Relaxed crystal structures

Ce2FeRu3 (R-3m), relaxed in r2SCAN:
{"group": "R-3m", "cell": {"a": 5.628, "c": 11.481}, "sites": [["Ce", "6c", 0, 0, 0.3649], ["Fe", "3a", 0, 0, 0], ["Ru", "9d", 0.5, 0, 0.5]]}

Y2Mn3Fe (C2/m), relaxed in PBE:
{"group": "C2/m", "cell": {"a": 8.622, "b": 5.361, "c": 5.149, "beta": 123.1}, "sites": [["Y", "4i", 0.372, 0, 0.6244], ["Mn", "2a", 0, 0, 0], ["Mn", "4e", 0.25, 0.25, 0], ["Fe", "2c", 0, 0, 0.5]]}

Lu2Mn3Fe (R-3m), relaxed in r2SCAN:
{"group": "R-3m", "cell": {"a": 5.357, "c": 12.967}, "sites": [["Lu", "6c", 0, 0, 0.3738], ["Fe", "3a", 0, 0, 0], ["Mn", "9d", 0.5, 0, 0.5]]}

Sc2Mn3Fe (R-3m), relaxed in r2SCAN:
{"group": "R-3m", "cell": {"a": 5.211, "c": 12.605}, "sites": [["Sc", "6c", 0, 0, 0.3738], ["Fe", "3a", 0, 0, 0], ["Mn", "9d", 0.5, 0, 0.5]]}

Y2FeIr3 (R-3m), relaxed in r2SCAN:
{"group": "R-3m", "cell": {"a": 5.479, "c": 12.118}, "sites": [["Y", "6c", 0, 0, 0.3732], ["Fe", "3a", 0, 0, 0], ["Ir", "9d", 0.5, 0, 0.5]]}

Y2FeOs3 (R-3m), relaxed in r2SCAN:
{"group": "R-3m", "cell": {"a": 5.337, "c": 12.813}, "sites": [["Y", "6c", 0, 0, 0.3761], ["Fe", "3a", 0, 0, 0], ["Os", "9d", 0.5, 0, 0.5]]}

Th2Mn3Fe (C2), relaxed in r2SCAN:
{"group": "C2", "cell": {"a": 9.561, "b": 5.41, "c": 5.574, "beta": 125.31}, "sites": [["Th", "4c", 0.129, 0, 0.3806], ["Mn", "2a", 0, 0.5156, 0], ["Mn", "4c", 0.2476, 0.2767, 0.9994], ["Fe", "2b", 0, 0.536, 0.5]]}

Ca2Mn3Fe (C2), relaxed in r2SCAN:
{"group": "C2", "cell": {"a": 9.648, "b": 5.682, "c": 5.46, "beta": 123.17}, "sites": [["Ca", "4c", 0.1254, 0, 0.8718], ["Mn", "2a", 0, 0.4789, 0], ["Mn", "4c", 0.2445, 0.2564, 0.4852], ["Fe", "2b", 0, 0.5103, 0.5]]}

Mn2FeBe3 (R-3m), relaxed in r2SCAN:
{"group": "R-3m", "cell": {"a": 4.404, "c": 10.78}, "sites": [["Mn", "6c", 0, 0, 0.3748], ["Fe", "3a", 0, 0, 0], ["Be", "9d", 0.5, 0, 0.5]]}

Fe2NiBe3 (R-3m), relaxed in r2SCAN:
{"group": "R-3m", "cell": {"a": 4.317, "c": 10.425}, "sites": [["Fe", "6c", 0, 0, 0.3757], ["Ni", "3a", 0, 0, 0], ["Be", "9d", 0.5, 0, 0.5]]}

Y2FePt3 (R-3m), relaxed in r2SCAN:
{"group": "R-3m", "cell": {"a": 5.519, "c": 12.455}, "sites": [["Y", "6c", 0, 0, 0.3728], ["Fe", "3a", 0, 0, 0], ["Pt", "9d", 0.5, 0, 0.5]]}

Lu2Mn3Fe (C2/m), relaxed in PBE:
{"group": "C2/m", "cell": {"a": 8.488, "b": 5.232, "c": 5.05, "beta": 123.2}, "sites": [["Lu", "4i", 0.3728, 0, 0.6251], ["Mn", "2a", 0, 0, 0], ["Mn", "4e", 0.25, 0.25, 0], ["Fe", "2c", 0, 0, 0.5]]}

Mn2FeBe3 (R-3m), relaxed in PBE:
{"group": "R-3m", "cell": {"a": 4.322, "c": 10.579}, "sites": [["Mn", "6c", 0, 0, 0.3767], ["Fe", "3a", 0, 0, 0], ["Be", "9d", 0.5, 0, 0.5]]}
